Relaxed structures from a DFT study of SiClCH2CHCH2 adsorbed on Si-terminated NiSi2(111)

They can include metastable forms and reference structures, such as a clean host or a free molecule. Learned potentials proposed many of the starting structures, and made any amorphous part.

A slab (C3ClH5Ni36Si73), relaxed in rev-vdW-DF2 with the first 54 atoms held:
118
Lattice="11.5344 0 0 -5.7672 9.9891 0 0 0 27.5" pbc="T T F"
Si 0 2.22 6
Si 3.845 2.22 6
Si 7.69 2.22 6
Si -1.922 5.55 6
Si 1.922 5.55 6
Si 5.767 5.55 6
Si -3.845 8.879 6
Si 0 8.879 6
Si 3.845 8.879 6
Ni 1.922 1.11 6.785
Ni 5.767 1.11 6.785
Ni 9.612 1.11 6.785
Ni 0 4.44 6.785
Ni 3.845 4.44 6.785
Ni 7.69 4.44 6.785
Ni -1.922 7.769 6.785
Ni 1.922 7.769 6.785
Ni 5.767 7.769 6.785
Si 0 0 7.57
Si 3.845 0 7.57
Si 7.69 0 7.57
Si -1.922 3.33 7.57
Si 1.922 3.33 7.57
Si 5.767 3.33 7.57
Si -3.845 6.659 7.57
Si 0 6.659 7.57
Si 3.845 6.659 7.57
Si 1.922 1.11 9.139
Si 5.767 1.11 9.139
Si 9.612 1.11 9.139
Si 0 4.44 9.139
Si 3.845 4.44 9.139
Si 7.69 4.44 9.139
Si -1.922 7.769 9.139
Si 1.922 7.769 9.139
Si 5.767 7.769 9.139
Ni 0 0 9.924
Ni 3.845 0 9.924
Ni 7.69 0 9.924
Ni -1.922 3.33 9.924
Ni 1.922 3.33 9.924
Ni 5.767 3.33 9.924
Ni -3.845 6.659 9.924
Ni 0 6.659 9.924
Ni 3.845 6.659 9.924
Si 0 2.22 10.709
Si 3.845 2.22 10.709
Si 7.69 2.22 10.709
Si -1.922 5.55 10.709
Si 1.922 5.55 10.709
Si 5.767 5.55 10.709
Si -3.845 8.879 10.709
Si 0 8.879 10.709
Si 3.845 8.879 10.709
Si -1.898 3.314 12.269
Si 1.959 3.307 12.282
Si 5.801 3.31 12.279
Si -3.834 6.648 12.278
Si 0.045 6.643 12.278
Si 3.882 6.629 12.283
Si -5.755 9.971 12.268
Si -1.888 9.98 12.278
Si 1.982 9.963 12.273
Ni 0.017 2.2 13.047
Ni 7.733 2.193 13.046
Ni -3.847 8.882 13.029
Ni 0.071 8.871 13.034
Ni 3.885 2.205 13.059
Ni -1.9 5.533 13.051
Ni 1.962 5.526 13.075
Ni 5.802 5.527 13.084
Ni 3.896 8.828 13.096
Si -1.895 7.784 13.71
Si 1.949 1.105 13.846
Si 0.032 4.419 13.783
Si 5.815 1.096 13.856
Si 9.649 1.067 13.856
Si 3.886 4.419 13.895
Si 7.725 4.407 13.854
Si 1.965 7.743 13.893
Si 5.827 7.732 13.941
Si 0.03 2.21 15.425
Si 3.924 2.18 15.449
Si 7.747 2.166 15.426
Si -1.895 5.559 15.424
Si -3.82 8.9 15.437
Si 0.097 8.879 15.429
Si 2.001 5.498 15.487
Si 5.837 5.5 15.51
Si 3.932 8.798 15.496
Ni -1.876 7.869 15.917
Ni 1.953 1.142 16.141
Ni 7.765 4.384 16.143
Ni 0.025 4.457 16.055
Ni 9.675 1.04 16.15
Ni 5.848 1.087 16.169
Ni 3.901 4.386 16.208
Ni 1.976 7.705 16.214
Ni 5.9 7.693 16.282
Si 5.851 3.299 16.931
Si -0.112 6.688 16.881
Si 1.983 9.946 16.903
Si -5.683 9.955 16.922
Si -1.889 9.983 16.874
Si -1.882 3.27 16.954
Si 1.941 3.338 16.985
Si -3.525 6.609 17.034
Si 3.918 6.616 16.96
Si -0.05 3.832 18.421
C -2.488 6.421 18.706
C -0.922 6.549 18.674
H -2.767 5.432 19.108
H -0.653 7.521 19.123
C -0.21 5.427 19.448
H -2.888 7.175 19.405
H 0.817 5.74 19.711
Cl 0.073 2.21 19.767
H -0.724 5.18 20.393

A slab (C3ClH5Ni36Si73), relaxed in rev-vdW-DF2 with the first 54 atoms held:
118
Lattice="11.5344 0 0 -5.7672 9.9891 0 0 0 27.5" pbc="T T F"
Si 0 2.22 6
Si 3.845 2.22 6
Si 7.69 2.22 6
Si -1.922 5.55 6
Si 1.922 5.55 6
Si 5.767 5.55 6
Si -3.845 8.879 6
Si 0 8.879 6
Si 3.845 8.879 6
Ni 1.922 1.11 6.785
Ni 5.767 1.11 6.785
Ni 9.612 1.11 6.785
Ni 0 4.44 6.785
Ni 3.845 4.44 6.785
Ni 7.69 4.44 6.785
Ni -1.922 7.769 6.785
Ni 1.922 7.769 6.785
Ni 5.767 7.769 6.785
Si 0 0 7.57
Si 3.845 0 7.57
Si 7.69 0 7.57
Si -1.922 3.33 7.57
Si 1.922 3.33 7.57
Si 5.767 3.33 7.57
Si -3.845 6.659 7.57
Si 0 6.659 7.57
Si 3.845 6.659 7.57
Si 1.922 1.11 9.139
Si 5.767 1.11 9.139
Si 9.612 1.11 9.139
Si 0 4.44 9.139
Si 3.845 4.44 9.139
Si 7.69 4.44 9.139
Si -1.922 7.769 9.139
Si 1.922 7.769 9.139
Si 5.767 7.769 9.139
Ni 0 0 9.924
Ni 3.845 0 9.924
Ni 7.69 0 9.924
Ni -1.922 3.33 9.924
Ni 1.922 3.33 9.924
Ni 5.767 3.33 9.924
Ni -3.845 6.659 9.924
Ni 0 6.659 9.924
Ni 3.845 6.659 9.924
Si 0 2.22 10.709
Si 3.845 2.22 10.709
Si 7.69 2.22 10.709
Si -1.922 5.55 10.709
Si 1.922 5.55 10.709
Si 5.767 5.55 10.709
Si -3.845 8.879 10.709
Si 0 8.879 10.709
Si 3.845 8.879 10.709
Si 7.742 0.008 12.273
Si 1.929 3.296 12.284
Si 5.786 3.314 12.282
Si 9.621 3.303 12.279
Si -3.827 6.632 12.281
Si 0.038 6.628 12.275
Si 3.873 6.636 12.286
Si -5.743 9.983 12.271
Si -1.887 9.985 12.268
Ni -3.819 8.879 13.04
Ni 0.064 8.883 13.022
Ni 3.895 8.876 13.049
Ni -0.01 2.193 13.091
Ni 3.861 2.193 13.056
Ni 7.704 2.215 13.093
Ni -1.893 5.508 13.054
Ni 1.944 5.503 13.056
Ni 5.794 5.528 13.059
Si -1.884 7.755 13.657
Si 1.984 7.741 13.768
Si 1.932 1.1 13.856
Si 5.783 1.101 13.874
Si 9.605 1.084 13.931
Si 0.024 4.405 13.889
Si 3.882 4.404 13.867
Si 7.711 4.431 13.915
Si 5.807 7.749 13.854
Si -3.74 8.828 15.423
Si 0.148 8.872 15.385
Si -0.01 2.156 15.487
Si 3.858 2.18 15.467
Si 7.681 2.232 15.508
Si -1.897 5.484 15.472
Si 1.964 5.474 15.455
Si 5.788 5.518 15.469
Si 3.939 8.855 15.457
Ni -1.733 7.708 15.848
Ni 2.079 7.689 16.013
Ni 1.932 1.056 16.147
Ni 5.752 1.08 16.18
Ni 0.021 4.368 16.207
Ni 3.876 4.382 16.172
Ni 7.708 4.479 16.246
Ni 5.88 7.744 16.151
Ni 9.567 1.064 16.262
Si 0.1 6.654 16.841
Si 1.959 3.268 16.915
Si 3.948 6.623 16.905
Si -1.929 9.811 16.91
Si 5.786 9.943 16.927
Si 5.791 3.294 16.956
Si 9.612 3.304 16.951
Si -3.642 6.8 16.972
Si 1.827 9.846 17.033
Si 0.696 8.267 18.527
C -2.887 7.518 18.632
C -2.196 8.939 18.658
H -2.143 6.753 18.924
H -2.888 9.629 19.172
H -3.673 7.493 19.407
C -0.87 8.92 19.447
H -0.609 9.941 19.779
Cl 1.954 7.506 20.015
H -0.97 8.298 20.355

A slab (C3ClH5Ni36Si73), relaxed in rev-vdW-DF2 with the first 54 atoms held:
118
Lattice="11.5344 0 0 -5.7672 9.9891 0 0 0 27.5" pbc="T T F"
Si 0 2.22 6
Si 3.845 2.22 6
Si 7.69 2.22 6
Si -1.922 5.55 6
Si 1.922 5.55 6
Si 5.767 5.55 6
Si -3.845 8.879 6
Si 0 8.879 6
Si 3.845 8.879 6
Ni 1.922 1.11 6.785
Ni 5.767 1.11 6.785
Ni 9.612 1.11 6.785
Ni 0 4.44 6.785
Ni 3.845 4.44 6.785
Ni 7.69 4.44 6.785
Ni -1.922 7.769 6.785
Ni 1.922 7.769 6.785
Ni 5.767 7.769 6.785
Si 0 0 7.57
Si 3.845 0 7.57
Si 7.69 0 7.57
Si -1.922 3.33 7.57
Si 1.922 3.33 7.57
Si 5.767 3.33 7.57
Si -3.845 6.659 7.57
Si 0 6.659 7.57
Si 3.845 6.659 7.57
Si 1.922 1.11 9.139
Si 5.767 1.11 9.139
Si 9.612 1.11 9.139
Si 0 4.44 9.139
Si 3.845 4.44 9.139
Si 7.69 4.44 9.139
Si -1.922 7.769 9.139
Si 1.922 7.769 9.139
Si 5.767 7.769 9.139
Ni 0 0 9.924
Ni 3.845 0 9.924
Ni 7.69 0 9.924
Ni -1.922 3.33 9.924
Ni 1.922 3.33 9.924
Ni 5.767 3.33 9.924
Ni -3.845 6.659 9.924
Ni 0 6.659 9.924
Ni 3.845 6.659 9.924
Si 0 2.22 10.709
Si 3.845 2.22 10.709
Si 7.69 2.22 10.709
Si -1.922 5.55 10.709
Si 1.922 5.55 10.709
Si 5.767 5.55 10.709
Si -3.845 8.879 10.709
Si 0 8.879 10.709
Si 3.845 8.879 10.709
Si -1.889 3.3 12.274
Si 1.956 3.318 12.275
Si 5.795 3.315 12.281
Si 0.03 6.644 12.265
Si -3.829 6.658 12.274
Si 3.862 6.67 12.276
Si -5.728 9.978 12.281
Si -1.88 9.973 12.277
Si 1.984 9.951 12.28
Ni 0.038 2.209 13.049
Ni 7.73 2.163 13.038
Ni -1.89 5.539 13.041
Ni 1.941 5.546 13.049
Ni 3.881 2.202 13.055
Ni 5.766 5.568 13.052
Ni -3.805 8.866 13.066
Ni 0.055 8.852 13.05
Ni 3.918 8.871 13.143
Si 7.708 4.411 13.687
Si 0.029 4.417 13.846
Si 3.857 4.426 13.836
Si -1.869 7.757 13.824
Si 1.953 1.098 13.861
Si 5.807 1.076 13.856
Si 9.664 1.113 13.931
Si 1.977 7.758 13.881
Si 5.837 7.761 13.96
Si 0.061 2.204 15.449
Si 3.904 2.189 15.438
Si -1.905 5.488 15.406
Si 1.903 5.508 15.427
Si 5.73 5.571 15.448
Si 0.1 8.826 15.436
Si 7.745 2.166 15.455
Si -3.744 8.866 15.455
Si 3.965 8.867 15.56
Ni 7.604 4.383 15.881
Ni 3.825 4.411 16.126
Ni -1.824 7.719 16.106
Ni 5.823 1.038 16.158
Ni 1.993 1.086 16.162
Ni -0.007 4.401 16.154
Ni 2.03 7.741 16.193
Ni 9.681 1.157 16.267
Ni 5.957 7.763 16.345
Si 5.783 3.293 16.842
Si 1.933 3.315 16.906
Si -3.669 6.498 16.882
Si 0.077 6.623 16.905
Si -1.859 9.928 16.887
Si 1.986 9.977 16.937
Si 0.08 0.051 16.966
Si 9.491 3.525 17.043
Si 3.848 6.555 17.024
Si 5.545 7.119 18.524
C 8.849 4.354 18.723
C 8.088 5.736 18.654
H 6.153 4.786 19.031
H 8.175 3.594 19.157
H -2.84 6.487 19.191
C 6.665 5.739 19.266
H -1.824 4.439 19.407
Cl 5.061 8.494 20.023
H 6.678 5.835 20.364
